Relaxed structures: P-3m1 CaMg2Sb2(0001) on P-3m1 Cs2PtC2(11-20)

8 cells of CaMg2Sb2(0001) on 3 of Cs2PtC2(11-20), with [11-20] along [1-100]; the film is strained by +5.0% and −3.2% in the plane and −0.3% along its normal. The learned potential PET-MAD placed the film on the substrate, for up to three pairs of terminations. DFT then relaxed up to 6 Å on each side of the interface, with the rest of the substrate held and the rest of the film rigid, and the same atoms of each slab alone.

The interface (48 C, 24 Ca, 48 Cs, 48 Mg, 24 Pt and 48 Sb atoms), relaxed in r2SCAN+rVV10:
240
Lattice="0 9.7656 0 -15.5961 0 0 0 0 56" pbc="T T F"
Cs -13.88 1.91 6.614
Cs -8.681 1.91 6.614
Cs -3.482 1.91 6.614
Cs -12.114 7.876 6.632
Cs -6.915 7.876 6.632
Cs -1.716 7.876 6.632
C -13.643 4.913 7.073
C -12.379 4.869 7.074
Pt -10.411 4.888 7.076
C -8.444 4.913 7.073
C -7.18 4.869 7.074
Pt -5.213 4.888 7.076
C -3.246 4.913 7.073
C -1.981 4.869 7.074
Pt -0.014 4.888 7.076
Pt -15.594 0.005 9.339
Pt -10.395 0.005 9.339
Pt -5.196 0.005 9.339
C -13.627 0.023 9.364
C -8.428 0.023 9.364
C -3.229 0.023 9.364
C -12.361 9.756 9.365
C -7.163 9.756 9.365
C -1.964 9.756 9.365
Cs -11.867 3.201 9.705
Cs -6.668 3.201 9.705
Cs -1.47 3.201 9.705
Cs -14.148 6.579 9.706
Cs -8.95 6.579 9.706
Cs -3.751 6.579 9.706
Cs -14.157 1.628 12.401
Cs -8.958 1.628 12.401
Cs -3.76 1.628 12.401
C -13.631 4.883 12.401
C -12.362 4.883 12.401
Pt -10.397 4.883 12.401
C -8.433 4.883 12.401
C -7.164 4.883 12.401
Pt -5.199 4.883 12.401
C -3.234 4.883 12.401
C -1.965 4.883 12.401
Pt 0 4.883 12.401
Cs -11.837 8.138 12.401
Cs -6.638 8.138 12.401
Cs -1.439 8.138 12.401
C -13.631 0 15.22
C -12.362 0 15.22
Pt -10.397 0 15.22
C -8.433 0 15.22
C -7.164 0 15.22
Pt -5.199 0 15.22
C -3.234 0 15.22
C -1.965 0 15.22
Pt 0 0 15.22
Cs -11.837 3.255 15.22
Cs -6.638 3.255 15.22
Cs -1.439 3.255 15.22
Cs -14.157 6.51 15.22
Cs -8.958 6.51 15.22
Cs -3.76 6.51 15.22
Cs -14.157 1.628 18.04
Cs -8.958 1.628 18.04
Cs -3.76 1.628 18.04
C -13.631 4.883 18.04
C -12.362 4.883 18.04
Pt -10.397 4.883 18.04
C -8.433 4.883 18.04
C -7.164 4.883 18.04
Pt -5.199 4.883 18.04
C -3.234 4.883 18.04
C -1.965 4.883 18.04
Pt 0 4.883 18.04
Cs -11.837 8.138 18.04
Cs -6.638 8.138 18.04
Cs -1.439 8.138 18.04
C -13.631 0 20.859
C -12.362 0 20.859
Pt -10.397 0 20.859
C -8.433 0 20.859
C -7.164 0 20.859
Pt -5.199 0 20.859
C -3.234 0 20.859
C -1.965 0 20.859
Pt 0 0 20.859
Cs -11.837 3.255 20.859
Cs -6.638 3.255 20.859
Cs -1.439 3.255 20.859
Cs -14.157 6.51 20.859
Cs -8.958 6.51 20.859
Cs -3.76 6.51 20.859
Cs -14.269 1.685 23.565
C -8.369 4.814 23.638
C -12.308 4.945 23.58
Pt -10.338 4.882 23.566
Cs -11.944 8.157 23.615
Cs -8.782 1.584 23.658
Cs -3.699 1.641 23.726
C -7.107 4.792 23.725
Pt -15.536 4.891 23.73
C -13.571 4.937 23.663
Cs -6.521 8.026 23.667
Cs -1.43 8.077 23.663
Pt -5.14 4.822 23.757
C -3.174 4.86 23.753
C -1.908 4.851 23.755
Cs -11.83 3.131 26.147
C -13.565 0.021 26.3
Cs -9.108 6.516 26.335
Pt -15.539 0.008 26.36
C -12.304 0.025 26.404
C -3.173 0.016 26.504
C -1.909 0.027 26.453
C -7.108 9.526 26.523
C -8.368 9.62 26.491
Pt -10.335 9.754 26.453
Pt -5.141 9.622 26.589
Cs -6.706 3.034 26.714
Cs -1.328 3.293 26.731
Cs -13.851 6.476 26.688
Cs -3.496 6.532 26.671
Mg -14.004 9.62 28.524
Mg -2.963 0.543 28.736
Mg -6.72 8.836 28.749
Mg -10.54 0.721 28.988
Sb -4.102 3.187 29.709
Sb -11.932 3.272 29.844
Sb -0.296 5.944 29.819
Sb -7.953 6.09 29.827
Mg -14.667 3.491 29.909
Mg -10.689 5.797 29.875
Sb -0.38 1.058 30.038
Sb -12.028 8.261 30.003
Mg -2.978 5.699 30.141
Sb -4.255 8.21 30.111
Sb -8.08 1.108 30.202
Mg -6.771 3.571 30.238
Ca -1.519 8.388 31.743
Ca -5.411 0.86 31.828
Ca -9.36 8.429 31.82
Ca -13.312 0.884 31.879
Ca -1.718 3.255 31.934
Ca -13.485 6.061 31.904
Ca -9.578 3.273 31.994
Ca -5.682 6.169 32.039
Sb -14.648 3.453 33.697
Sb -6.847 3.473 33.66
Sb -10.761 5.888 33.672
Sb -2.957 5.876 33.668
Sb -10.776 0.982 33.786
Sb -2.956 0.982 33.779
Sb -14.668 8.345 33.776
Sb -6.884 8.374 33.812
Mg -8.092 1.009 34.652
Mg -0.294 1.009 34.652
Mg -11.991 3.451 34.652
Mg -4.193 3.451 34.652
Mg -8.092 5.892 34.652
Mg -0.294 5.892 34.652
Mg -11.991 8.333 34.652
Mg -4.193 8.333 34.652
Mg -10.785 1.007 36.631
Mg -2.987 1.007 36.631
Mg -14.684 3.449 36.631
Mg -6.886 3.449 36.631
Mg -10.785 5.89 36.631
Mg -2.987 5.89 36.631
Mg -14.684 8.331 36.631
Mg -6.886 8.331 36.631
Sb -8.127 1.009 37.55
Sb -0.329 1.009 37.55
Sb -12.026 3.45 37.55
Sb -4.228 3.45 37.55
Sb -8.127 5.892 37.55
Sb -0.329 5.892 37.55
Sb -12.026 8.333 37.55
Sb -4.228 8.333 37.55
Ca -13.338 1.009 39.401
Ca -5.54 1.009 39.401
Ca -9.439 3.45 39.401
Ca -1.641 3.45 39.401
Ca -13.338 5.892 39.401
Ca -5.54 5.892 39.401
Ca -9.439 8.333 39.401
Ca -1.641 8.333 39.401
Sb -10.749 1.009 41.249
Sb -2.951 1.009 41.249
Sb -14.648 3.451 41.249
Sb -6.85 3.451 41.249
Sb -10.749 5.892 41.249
Sb -2.951 5.892 41.249
Sb -14.648 8.333 41.249
Sb -6.85 8.333 41.249
Mg -8.092 1.009 42.169
Mg -0.294 1.009 42.169
Mg -11.991 3.451 42.169
Mg -4.193 3.451 42.169
Mg -8.092 5.892 42.169
Mg -0.294 5.892 42.169
Mg -11.991 8.333 42.169
Mg -4.193 8.333 42.169
Mg -10.785 1.007 44.147
Mg -2.987 1.007 44.147
Mg -14.684 3.449 44.147
Mg -6.886 3.449 44.147
Mg -10.785 5.89 44.147
Mg -2.987 5.89 44.147
Mg -14.684 8.331 44.147
Mg -6.886 8.331 44.147
Sb -8.127 1.009 45.066
Sb -0.329 1.009 45.066
Sb -12.026 3.45 45.066
Sb -4.228 3.45 45.066
Sb -8.127 5.892 45.066
Sb -0.329 5.892 45.066
Sb -12.026 8.333 45.066
Sb -4.228 8.333 45.066
Ca -13.316 1.012 46.883
Ca -5.518 1.012 46.883
Ca -9.417 3.453 46.883
Ca -1.619 3.453 46.883
Ca -13.316 5.895 46.883
Ca -5.518 5.895 46.883
Ca -9.417 8.336 46.883
Ca -1.619 8.336 46.883
Sb -10.759 1.01 48.844
Sb -2.961 1.01 48.844
Sb -14.658 3.451 48.844
Sb -6.86 3.451 48.844
Sb -10.759 5.893 48.844
Sb -2.961 5.893 48.844
Sb -14.658 8.334 48.844
Sb -6.86 8.334 48.844
Mg -8.093 1.011 49.415
Mg -0.295 1.011 49.415
Mg -11.992 3.453 49.415
Mg -4.194 3.453 49.415
Mg -8.093 5.894 49.415
Mg -0.295 5.894 49.415
Mg -11.992 8.335 49.415
Mg -4.194 8.335 49.415

The strained slab of P-3m1 CaMg2Sb2(0001) alone (24 Ca, 48 Mg and 48 Sb atoms), relaxed in r2SCAN+rVV10:
120
Lattice="0 9.7656 0 -15.5961 0 0 0 0 33.6" pbc="T T F"
Mg -10.803 1.012 6.788
Mg -3.005 1.012 6.788
Mg -14.701 3.451 6.789
Mg -6.904 3.452 6.79
Mg -10.803 5.894 6.787
Mg -3.003 5.893 6.784
Mg -14.702 8.335 6.789
Mg -6.903 8.335 6.787
Sb -8.133 1.01 7.354
Sb -0.335 1.009 7.356
Sb -12.032 3.452 7.354
Sb -4.234 3.452 7.354
Sb -8.133 5.892 7.352
Sb -0.335 5.892 7.354
Sb -12.032 8.335 7.353
Sb -4.234 8.334 7.351
Ca -13.383 1.004 9.318
Ca -5.585 1.004 9.317
Ca -9.484 3.446 9.317
Ca -1.686 3.445 9.318
Ca -13.382 5.888 9.317
Ca -5.585 5.889 9.317
Ca -9.483 8.328 9.315
Ca -1.686 8.329 9.316
Sb -10.774 1.008 11.137
Sb -2.976 1.008 11.137
Sb -14.673 3.449 11.138
Sb -6.875 3.449 11.138
Sb -10.774 5.891 11.138
Sb -2.977 5.891 11.138
Sb -14.673 8.332 11.137
Sb -6.875 8.332 11.137
Mg -8.108 1.01 12.054
Mg -0.31 1.01 12.054
Mg -12.007 3.451 12.054
Mg -4.209 3.451 12.054
Mg -8.108 5.893 12.054
Mg -0.31 5.893 12.054
Mg -12.007 8.334 12.054
Mg -4.209 8.334 12.054
Mg -10.801 1.008 14.032
Mg -3.003 1.008 14.032
Mg -14.7 3.449 14.032
Mg -6.902 3.449 14.032
Mg -10.801 5.891 14.032
Mg -3.003 5.891 14.032
Mg -14.7 8.332 14.032
Mg -6.902 8.332 14.032
Sb -8.143 1.01 14.951
Sb -0.345 1.01 14.951
Sb -12.042 3.451 14.951
Sb -4.244 3.451 14.951
Sb -8.143 5.893 14.951
Sb -0.345 5.893 14.951
Sb -12.042 8.334 14.951
Sb -4.244 8.334 14.951
Ca -13.354 1.01 16.802
Ca -5.556 1.01 16.802
Ca -9.455 3.451 16.802
Ca -1.657 3.451 16.802
Ca -13.354 5.893 16.802
Ca -5.556 5.893 16.802
Ca -9.455 8.334 16.802
Ca -1.657 8.334 16.802
Sb -10.765 1.01 18.65
Sb -2.967 1.01 18.65
Sb -14.664 3.451 18.65
Sb -6.866 3.451 18.65
Sb -10.765 5.893 18.65
Sb -2.967 5.893 18.65
Sb -14.664 8.334 18.65
Sb -6.866 8.334 18.65
Mg -8.108 1.01 19.57
Mg -0.31 1.01 19.57
Mg -12.007 3.451 19.57
Mg -4.209 3.451 19.57
Mg -8.108 5.893 19.57
Mg -0.31 5.893 19.57
Mg -12.007 8.334 19.57
Mg -4.209 8.334 19.57
Mg -10.801 1.008 21.549
Mg -3.003 1.008 21.549
Mg -14.7 3.449 21.549
Mg -6.902 3.449 21.549
Mg -10.801 5.891 21.549
Mg -3.003 5.891 21.549
Mg -14.7 8.332 21.549
Mg -6.902 8.332 21.549
Sb -8.143 1.01 22.468
Sb -0.345 1.01 22.468
Sb -12.042 3.451 22.468
Sb -4.244 3.451 22.468
Sb -8.143 5.893 22.468
Sb -0.345 5.893 22.468
Sb -12.042 8.334 22.468
Sb -4.244 8.334 22.468
Ca -13.332 1.013 24.285
Ca -5.534 1.013 24.285
Ca -9.433 3.454 24.285
Ca -1.635 3.454 24.285
Ca -13.332 5.896 24.285
Ca -5.534 5.896 24.285
Ca -9.433 8.337 24.285
Ca -1.635 8.337 24.285
Sb -10.775 1.01 26.245
Sb -2.977 1.01 26.245
Sb -14.674 3.452 26.245
Sb -6.876 3.452 26.245
Sb -10.775 5.893 26.245
Sb -2.977 5.893 26.245
Sb -14.674 8.335 26.245
Sb -6.876 8.335 26.245
Mg -8.11 1.012 26.816
Mg -0.311 1.012 26.816
Mg -12.008 3.453 26.816
Mg -4.21 3.453 26.816
Mg -8.11 5.895 26.816
Mg -0.311 5.895 26.816
Mg -12.008 8.336 26.816
Mg -4.21 8.336 26.816
